Tetragonal Mg4AsI5 from first principles

The formula and the starting structure were drawn at random, so another structure may well be more stable.

How was it computed?
PBE+D3(BJ): plane-wave DFT (VASP), gave the structure
PBE0@PBE: hybrid DFT (GPAW), at the PBE+D3(BJ) geometry

Computing times, on virtual CPUs of a shared server
Method | k-points | One run
PBE+D3(BJ) (VASP) | 6×6×6 | not given
PBE0@PBE (GPAW) | 3×3×3 | 7.4 min on 4 CPUs
One run is the wall time to compute the 10-atom cell from scratch, at fixed geometry with those k-points, plus any analysis of its bands, orbitals and charges, which differs between methods.

A machine-learned potential finds that this structure, once disturbed, distorts and gains at least 45 meV per atom. Spin-orbit coupling is left out of the properties listed below, though the crystal holds I. The formation energy's elemental references include the I2 molecule.

Where are the atoms?
The crystal is tetragonal (I4/mmm). Its primitive cell in extended XYZ format, in Å:
10
Lattice="-5.6853 0 0 0 5.6853 0 2.8427 -2.8427 -10.1041" pbc="T T T"
Mg -2.843 0 0
Mg 0 2.843 0
Mg -2.843 2.843 -2.515
Mg 0 0 -7.589
As -2.843 2.843 0
I 0 0 0
I -2.843 0 -3.039
I 0 2.843 -3.039
I -2.843 0 -7.065
I 0 2.843 -7.065

What does the calculation predict?
Property | PBE+D3(BJ) | PBE0@PBE
Band gap (eV) | 1.05 | 2.49
Formation energy (eV/atom) | −1.010 | n/a
Volume per atom (Å³) | 32.66 | n/a
Harmonic-mean electron mass (m_e) | 0.344 | n/a
Harmonic-mean hole mass (m_e) | 0.58 | n/a

In PBE+D3(BJ) the gap is indirect; the valence edge is mainly As p and I p; the conduction edge is mainly Mg s.